Relaxed surfaces of Rb2MgH4 (Pnma)

Miller indices refer to the conventional cell with roughly a = 8.3 Å, b = 6.3 Å, c = 11.1 Å. A slab's termination, or an adsorbate's site, needn't be the most stable one. Unless it was free, the lattice is the bulk crystal's, which may come from another functional.

A (001) slab (16 H, 4 Mg and 8 Rb atoms), relaxed in r2SCAN:
28
Lattice="6.3214 0 0 0 8.1399 0 0 0 25.8742" pbc="T T F"
Rb 1.58 3.682 8.071
H 3.23 1.54 8.648
H 6.253 1.54 8.648
H 4.741 4.152 9.091
H 1.58 6.281 9.127
Mg 4.741 2.311 9.321
Rb 4.741 7.058 9.251
Mg 1.58 5.874 10.926
H 4.741 1.738 11.093
Rb 1.58 1.23 11.161
H 1.58 4.052 11.173
H 0.089 6.654 11.698
H 3.072 6.654 11.698
Rb 4.741 4.252 12.39
Rb 4.741 0.182 13.484
H 0.089 2.584 14.176
H 3.072 2.584 14.176
Rb 1.58 5.3 14.713
H 1.58 8.122 14.701
H 4.741 5.808 14.781
Mg 1.58 1.804 14.948
Rb 4.741 2.988 16.624
Mg 4.741 6.381 16.553
H 1.58 2.211 16.747
H 4.741 0.082 16.783
H 3.23 5.61 17.226
H 6.253 5.61 17.226
Rb 1.58 7.751 17.803

A (210) slab (48 H, 12 Mg and 24 Rb atoms), relaxed in r2SCAN:
84
Lattice="11.1352 0 0 0 15.0365 0 0 0 26.8545" pbc="T T F"
H 8.782 1.028 8.224
H 7.921 8.546 8.224
H 0.555 2.489 8.894
H 5.012 10.007 8.894
Rb 7.56 5.961 9.083
Rb 9.143 13.479 9.083
Mg 9.953 2.043 9.221
Mg 6.75 9.562 9.221
H 4.451 5.858 9.353
H 1.117 13.376 9.353
H 8.982 3.571 9.637
H 7.721 11.089 9.637
Rb 6.599 1.786 9.977
Rb 10.104 9.305 9.977
Rb 1.114 4.85 10.269
Rb 4.454 12.369 10.269
H 3.884 3.055 10.634
H 1.683 10.574 10.634
Mg 4.611 4.748 10.787
Mg 0.956 12.267 10.787
Rb 1.933 0.89 10.877
H 10.026 1.075 10.862
Rb 3.635 8.409 10.877
H 6.677 8.593 10.862
H 9.543 6.378 11.159
H 7.16 13.896 11.159
H 6.378 4.462 11.264
H 10.325 11.98 11.264
H 0.955 7.494 12.017
H 4.613 15.013 12.017
H 3.841 5.591 12.214
H 1.727 13.109 12.214
Rb 8.926 3.605 12.493
Rb 7.777 11.124 12.493
Mg 10.358 7.17 12.616
Mg 6.345 14.689 12.616
H 0.902 3.579 12.731
H 4.666 11.097 12.731
H 7.082 1.314 12.936
H 9.621 8.832 12.936
Rb 6.605 6.904 13.197
Rb 10.098 14.422 13.197
Rb 4.53 2.818 13.657
Rb 1.037 10.336 13.657
H 1.514 0.89 13.918
H 4.053 8.408 13.918
H 10.234 6.143 14.123
H 6.469 13.661 14.123
Mg 0.777 2.551 14.239
Mg 4.791 10.069 14.239
Rb 2.209 6.116 14.362
Rb 3.358 13.634 14.362
H 7.294 4.13 14.64
H 9.409 11.649 14.64
H 10.18 2.227 14.838
H 6.523 9.745 14.838
H 4.757 5.26 15.591
H 0.81 12.778 15.591
H 1.592 3.343 15.695
H 3.975 10.862 15.695
H 4.458 1.129 15.992
Rb 7.5 1.313 15.978
H 1.109 8.647 15.992
Rb 9.203 8.831 15.978
Mg 6.524 4.973 16.067
Mg 10.179 12.491 16.067
H 7.251 6.666 16.221
H 9.452 14.185 16.221
Rb 10.021 4.871 16.586
Rb 6.682 12.389 16.586
Rb 1.031 0.417 16.877
Rb 4.537 7.935 16.877
H 2.153 6.15 17.217
H 3.414 13.669 17.217
H 6.685 3.864 17.502
H 10.018 11.382 17.502
Mg 4.385 0.16 17.633
Mg 1.183 7.678 17.633
Rb 3.576 3.761 17.771
Rb 1.992 11.279 17.771
H 10.58 7.233 17.961
H 6.123 14.751 17.961
H 3.215 1.175 18.631
H 2.353 8.693 18.631

A (010) slab (32 H, 8 Mg and 16 Rb atoms), relaxed in r2SCAN:
56
Lattice="8.1399 0 0 0 11.1352 0 0 0 28.381" pbc="T T F"
H 6.93 1.648 8.246
H 2.86 3.92 8.246
Rb 1.48 1.519 9.355
Rb 5.55 4.049 9.355
Mg 6.09 0.7 9.544
Mg 2.02 4.868 9.544
H 4.236 0.755 9.587
H 0.166 4.813 9.587
H 2.517 6.634 9.72
Rb 8.123 7.78 9.672
Rb 4.053 8.923 9.672
H 6.587 10.069 9.72
H 5.68 7.018 10.875
H 1.61 9.685 10.875
H 6.636 1.58 11.107
H 2.566 3.988 11.107
Mg 6.288 6.374 12.49
Mg 2.218 10.328 12.49
H 8.107 6.593 12.598
H 4.037 10.11 12.598
H 1.652 0.935 12.652
Rb 4.241 2.19 12.701
Rb 0.171 3.378 12.701
H 5.722 4.632 12.652
Rb 2.802 6.494 12.712
Rb 6.872 10.209 12.712
H 5.51 7.275 13.904
H 1.44 9.428 13.904
H 6.7 1.707 14.477
H 2.63 3.861 14.477
Rb 1.268 0.926 15.669
Rb 5.338 4.641 15.669
H 2.418 6.503 15.729
Rb 7.969 7.758 15.68
Rb 3.899 8.945 15.68
H 6.488 10.2 15.729
H 4.103 1.025 15.783
H 0.033 4.542 15.783
Mg 5.922 0.807 15.891
Mg 1.852 4.761 15.891
H 5.574 7.148 17.274
H 1.504 9.555 17.274
H 6.53 1.45 17.506
H 2.46 4.117 17.506
H 1.553 1.066 18.661
Rb 4.087 2.213 18.709
Rb 0.017 3.355 18.709
H 5.623 4.501 18.661
Mg 6.12 6.267 18.837
H 7.974 6.322 18.794
Mg 2.05 10.436 18.837
H 3.904 10.381 18.794
Rb 2.59 7.086 19.026
Rb 6.66 9.617 19.026
H 5.28 7.215 20.135
H 1.21 9.487 20.135

A (013) slab (64 H, 16 Mg and 32 Rb atoms), relaxed in r2SCAN with the first 48 atoms held:
112
Lattice="8.1399 0 0 0 21.9916 0 0 0 28.526" pbc="T T F"
Rb 4.143 7.93 12.162
Rb 8.067 18.925 12.162
H 4.06 4.542 12.635
Mg 5.892 4.536 12.626
H 6.566 6.247 12.577
H 0.01 15.538 12.635
Mg 6.318 15.532 12.626
H 5.644 17.242 12.577
Mg 2.248 0.915 12.7
H 4.08 0.909 12.691
Rb 6.888 0.887 12.652
Rb 1.252 4.564 12.673
H 2.496 10.2 12.749
Mg 1.822 11.91 12.7
Rb 5.322 11.883 12.652
H 8.13 11.905 12.691
Rb 2.818 15.56 12.673
H 1.574 21.196 12.749
Rb 0.073 8.517 13.163
Rb 3.997 19.513 13.163
H 6.566 3.66 14.095
H 5.644 14.656 14.095
H 1.532 1.781 14.174
H 2.538 12.776 14.174
H 2.496 7.335 14.431
H 5.602 9.215 14.352
H 1.574 18.331 14.431
H 6.608 20.211 14.352
Rb 4.143 2.478 15.363
Rb 8.067 13.474 15.363
H 6.566 0.795 15.777
H 0.01 10.086 15.835
Mg 6.318 10.081 15.826
H 5.644 11.791 15.777
H 4.06 21.082 15.835
Mg 5.892 21.077 15.826
H 2.496 4.749 15.949
Rb 5.322 6.432 15.853
Mg 1.822 6.459 15.9
H 8.13 6.454 15.891
Rb 2.818 10.109 15.874
H 1.574 15.745 15.949
H 4.08 17.45 15.891
Rb 6.888 17.427 15.853
Mg 2.248 17.455 15.9
Rb 1.252 21.105 15.874
Rb 0.073 3.066 16.364
Rb 3.997 14.062 16.364
H 1.478 7.144 8.12
H 2.592 18.14 8.12
H 6.87 9.159 8.179
H 5.34 20.154 8.179
Rb 8.036 2.346 9.102
Rb 4.174 13.342 9.102
Rb 1.376 9.696 9.246
Rb 2.694 20.692 9.246
Mg 5.944 10.191 9.343
H 4.111 10.479 9.258
Mg 6.266 21.186 9.343
H 8.099 21.475 9.258
H 5.571 0.927 9.388
Mg 2.285 6.198 9.43
H 6.639 11.923 9.388
Mg 1.785 17.194 9.43
Rb 6.949 6.658 9.467
Rb 5.261 17.654 9.467
H 1.514 4.517 9.609
H 4.116 6.01 9.612
H 2.556 15.512 9.609
H 8.094 17.006 9.612
Rb 3.952 3.017 10.141
Rb 0.118 14.013 10.141
H 1.603 7.127 10.953
H 6.351 9.361 10.983
H 2.467 18.123 10.953
H 5.859 20.357 10.983
H 6.581 3.655 11.137
H 5.629 14.651 11.137
H 1.591 1.818 11.228
H 2.479 12.814 11.228
H 5.661 9.178 17.298
H 6.549 20.174 17.298
H 2.511 7.341 17.389
H 1.559 18.337 17.389
H 2.281 1.635 17.543
H 1.789 12.631 17.543
H 5.673 3.869 17.573
H 6.537 14.865 17.573
Rb 8.022 7.979 18.385
Rb 4.188 18.974 18.385
H 0.046 4.985 18.914
H 5.584 6.479 18.917
H 4.024 15.981 18.914
H 6.626 17.475 18.917
Rb 2.879 4.338 19.059
Mg 6.355 4.798 19.096
H 1.501 10.068 19.138
Rb 1.191 15.334 19.059
Mg 5.855 15.794 19.096
H 2.569 21.064 19.138
Mg 1.874 0.805 19.183
Mg 2.196 11.801 19.183
H 0.041 0.517 19.268
Rb 5.446 1.299 19.28
H 4.029 11.512 19.268
Rb 6.764 12.295 19.28
Rb 3.966 8.65 19.424
Rb 0.104 19.646 19.424
H 2.8 1.837 20.347
H 1.27 12.833 20.347
H 5.548 3.852 20.406
H 6.662 14.847 20.406
